Relaxed crystal structures

ZnWN2 (P63mc), relaxed in r2SCAN:
{"group": "P6_3mc", "cell": {"a": 2.917, "c": 11.454}, "sites": [["Zn", "2b", "1/3", "2/3", 0], ["W", "2b", "1/3", "2/3", 0.23], ["N", "2b", "1/3", "2/3", 0.6132], ["N", "2b", "1/3", "2/3", 0.8362]]}

ZnWN2 (P63mc), relaxed in r2SCANh:
{"group": "P6_3mc", "cell": {"a": 2.91, "c": 11.429}, "sites": [["Zn", "2b", "1/3", "2/3", 0], ["W", "2b", "1/3", "2/3", 0.2299], ["N", "2b", "1/3", "2/3", 0.6131], ["N", "2b", "1/3", "2/3", 0.836]]}

ZnRe2N4 (Pnnm), relaxed in r2SCAN:
{"group": "Pnnm", "cell": {"a": 4.848, "b": 11.134, "c": 2.821}, "sites": [["Zn", "2a", 0, 0, 0], ["Re", "4g", 0.057, 0.2587, 0], ["N", "4g", 0.2654, 0.8638, 0], ["N", "4g", 0.289, 0.6402, 0]]}

ZnW2N4 (Pmn21), relaxed in r2SCAN:
{"group": "Pmn2_1", "cell": {"a": 2.906, "b": 5.025, "c": 10.602}, "sites": [["Zn", "2a", 0, 0.2439, 0], ["W", "2a", 0, 0.2362, 0.2654], ["W", "2a", 0, 0.2731, 0.7324], ["N", "2a", 0, -0.0751, 0.6366], ["N", "2a", 0, 0.5502, 0.1298], ["N", "2a", 0, -0.041, 0.8631], ["N", "2a", 0, 0.5748, 0.3607]]}

ZnWN2 (R3m), relaxed in r2SCAN:
{"group": "R3m", "cell": {"a": 2.919, "c": 17.171}, "sites": [["Zn", "3a", 0, 0, 0], ["W", "3a", 0, 0, 0.1534], ["N", "3a", 0, 0, 0.7421], ["N", "3a", 0, 0, 0.8908]]}
